Relaxed structures from a DFT study of a 3-layer stack of MoSe2 in AbA BcB CbC stacking; sites lettered from the bottom, anions in capitals

They can include metastable forms, forms that only their symmetry keeps from distorting, and reference structures, such as a clean host or a free molecule. Many lattices were held, and may come from another functional.

A free-standing sheet (3 Mo and 6 Se atoms), relaxed in r2SCAN+rVV10:
9
Lattice="2.8598 -1.6511 0 2.8598 1.6511 0 0 0 31" pbc="T T F"
Se 0 0 7.267
Mo 1.907 0 8.927
Se 0 0 10.589
Se 1.907 0 13.838
Mo 3.813 0 15.499
Se 1.907 0 17.161
Se 3.813 0 20.411
Mo 1.907 0 22.074
Se 3.813 0 23.734

A free-standing sheet (3 Mo and 6 Se atoms), relaxed in rev-vdW-DF2:
9
Lattice="2.8525 -1.6469 0 2.8525 1.6469 0 0 0 31" pbc="T T F"
Se 0 0 7.301
Mo 1.902 0 8.978
Se 0 0 10.659
Se 1.902 0 13.817
Mo 3.803 0 15.496
Se 1.902 0 17.178
Se 3.803 0 20.343
Mo 1.902 0 22.024
Se 3.803 0 23.702

A free-standing sheet (3 Mo and 6 Se atoms), relaxed in optB86b-vdW:
9
Lattice="2.8502 -1.6456 0 2.8502 1.6456 0 0 0 31" pbc="T T F"
Se 0 0 7.288
Mo 1.9 0 8.967
Se 0 0 10.648
Se 1.9 0 13.817
Mo 3.8 0 15.497
Se 1.9 0 17.179
Se 3.8 0 20.354
Mo 1.9 0 22.035
Se 3.8 0 23.714

A free-standing sheet (3 Mo and 6 Se atoms), relaxed in LDA:
9
Lattice="2.8095 -1.6221 0 2.8095 1.6221 0 0 0 31" pbc="T T F"
Se 0 0 7.464
Mo 1.873 0 9.125
Se 0 0 10.79
Se 1.873 0 13.834
Mo 3.746 0 15.497
Se 1.873 0 17.163
Se 3.746 0 20.211
Mo 1.873 0 21.877
Se 3.746 0 23.538
